Relaxed structures: P63/mmc Mg(10-10) on R-3m B(01-12)

3 cells of Mg(10-10) on 2 of B(01-12), with [0001] along [01-1-1]; the film is strained by +3.9% and −3.8% in the plane and −0.6% along its normal. The learned potential PET-MAD placed the film on the substrate, for up to three pairs of terminations. DFT then relaxed up to 6 Å on each side of the interface, with the rest of the substrate held and the rest of the film rigid, and the same atoms of each slab alone.

The interface (B120Mg30), relaxed in r2SCAN+rVV10:
150
Lattice="0 5.0373 0 -9.792 0 0 0 0 43.2" pbc="T T F"
B -7.342 2.429 6.861
B -2.446 2.429 6.861
B -8.153 3.79 7.212
B -6.534 3.792 7.208
B -3.257 3.79 7.212
B -1.638 3.792 7.208
B -8.911 2.325 7.756
B -5.778 2.328 7.753
B -4.015 2.325 7.756
B -0.882 2.328 7.753
B -7.344 1.377 8.2
B -2.448 1.377 8.2
B -7.343 4.796 8.313
B -2.447 4.796 8.313
B -8.808 3.832 8.803
B -5.881 3.833 8.801
B -3.912 3.832 8.803
B -0.985 3.833 8.801
B -8.209 2.267 9.429
B -6.479 2.269 9.428
B -3.313 2.267 9.429
B -1.583 2.269 9.428
B -7.345 3.778 9.811
B -2.449 3.778 9.811
B -4.897 4.814 10.191
B -0.001 4.814 10.191
B -8.918 1.282 10.579
B -5.768 1.284 10.577
B -4.022 1.282 10.579
B -0.872 1.284 10.577
B -8.349 4.736 11.225
B -6.339 4.736 11.225
B -3.453 4.736 11.225
B -1.443 4.736 11.225
B -4.896 3.766 11.673
B 0 3.766 11.673
B -4.896 2.107 11.813
B 0 2.107 11.813
B -8.349 1.138 12.262
B -6.339 1.138 12.262
B -3.453 1.138 12.262
B -1.443 1.138 12.262
B -8.921 4.613 12.922
B -5.767 4.613 12.922
B -4.025 4.613 12.922
B -0.871 4.613 12.922
B -4.896 1.101 13.293
B 0 1.101 13.293
B -7.344 2.114 13.703
B -2.448 2.114 13.703
B -8.215 3.64 14.074
B -6.473 3.64 14.074
B -3.319 3.64 14.074
B -1.577 3.64 14.074
B -8.787 2.078 14.734
B -5.901 2.078 14.734
B -3.891 2.078 14.734
B -1.005 2.078 14.734
B -7.344 1.108 15.183
B -2.448 1.108 15.183
B -7.344 4.487 15.323
B -2.448 4.487 15.323
B -8.787 3.517 15.772
B -5.901 3.517 15.772
B -3.891 3.517 15.772
B -1.005 3.517 15.772
B -8.215 1.955 16.432
B -6.473 1.955 16.432
B -3.319 1.955 16.432
B -1.577 1.955 16.432
B -7.344 3.481 16.803
B -2.448 3.481 16.803
B -4.896 4.494 17.212
B 0 4.494 17.212
B -8.921 0.982 17.584
B -5.767 0.982 17.584
B -4.025 0.982 17.584
B -0.871 0.982 17.584
B -8.349 4.457 18.244
B -6.339 4.457 18.244
B -3.453 4.457 18.244
B -1.443 4.457 18.244
B -4.896 3.488 18.693
B 0 3.488 18.693
B -4.896 1.828 18.833
B 0 1.828 18.833
B -8.345 0.858 19.283
B -6.341 0.857 19.286
B -3.451 0.857 19.286
B -1.447 0.858 19.283
B -8.92 4.337 19.932
B -5.766 4.334 19.939
B -4.025 4.334 19.939
B -0.871 4.337 19.931
B -4.896 0.823 20.317
B 0 0.825 20.316
B -7.334 1.835 20.746
B -2.456 1.835 20.745
B -8.203 3.368 21.074
B -6.468 3.367 21.097
B -3.323 3.366 21.098
B -1.589 3.369 21.073
B -8.783 1.808 21.759
B -5.896 1.81 21.767
B -3.895 1.808 21.767
B -1.008 1.808 21.759
B -7.332 0.855 22.259
B -2.458 0.854 22.258
B -7.35 4.235 22.334
B -2.442 4.233 22.335
B -8.864 3.283 22.725
B -0.928 3.283 22.725
B -5.826 3.282 22.776
B -3.965 3.28 22.776
B -8.225 1.77 23.474
B -6.471 1.788 23.486
B -3.319 1.786 23.485
B -1.565 1.768 23.473
B -7.395 3.267 23.784
B -2.397 3.264 23.785
Mg -9.786 0.112 24.275
Mg -3.199 0 24.929
Mg -6.571 5.033 24.925
Mg -4.89 2.347 25.208
Mg -8.182 2.427 25.785
Mg -1.59 2.431 25.784
Mg -4.887 4.847 27.484
Mg -8.205 4.918 27.604
Mg -1.566 4.92 27.604
Mg -6.475 2.352 28.349
Mg -3.298 2.353 28.348
Mg -9.782 2.393 28.444
Mg -9.782 4.889 30.31
Mg -6.518 4.889 30.31
Mg -3.254 4.889 30.31
Mg -8.15 2.371 31.151
Mg -4.886 2.371 31.151
Mg -1.622 2.371 31.151
Mg -8.151 4.89 33.047
Mg -4.887 4.89 33.047
Mg -1.623 4.89 33.047
Mg -9.786 2.369 33.834
Mg -6.522 2.369 33.834
Mg -3.258 2.369 33.834
Mg -9.784 4.888 35.781
Mg -6.52 4.888 35.781
Mg -3.256 4.888 35.781
Mg -8.153 2.369 36.512
Mg -4.889 2.369 36.512
Mg -1.625 2.369 36.512

The strained slab of P63/mmc Mg(10-10) alone (Mg30), relaxed in r2SCAN+rVV10:
30
Lattice="0 5.0373 0 -9.792 0 0 0 0 25.6" pbc="T T F"
Mg -9.782 4.883 6.996
Mg -6.518 4.883 6.996
Mg -3.254 4.883 6.996
Mg -8.15 2.365 7.684
Mg -4.886 2.365 7.684
Mg -1.622 2.365 7.684
Mg -8.15 4.883 9.668
Mg -4.886 4.883 9.668
Mg -1.622 4.883 9.668
Mg -9.782 2.364 10.453
Mg -6.518 2.364 10.453
Mg -3.254 2.364 10.453
Mg -9.782 4.883 12.378
Mg -6.518 4.883 12.378
Mg -3.254 4.883 12.378
Mg -8.15 2.365 13.219
Mg -4.886 2.365 13.219
Mg -1.622 2.365 13.219
Mg -8.151 4.884 15.115
Mg -4.887 4.884 15.115
Mg -1.623 4.884 15.115
Mg -9.785 2.363 15.902
Mg -6.521 2.363 15.902
Mg -3.257 2.363 15.902
Mg -9.784 4.882 17.849
Mg -6.52 4.882 17.849
Mg -3.256 4.882 17.849
Mg -8.153 2.363 18.58
Mg -4.889 2.363 18.58
Mg -1.625 2.363 18.58
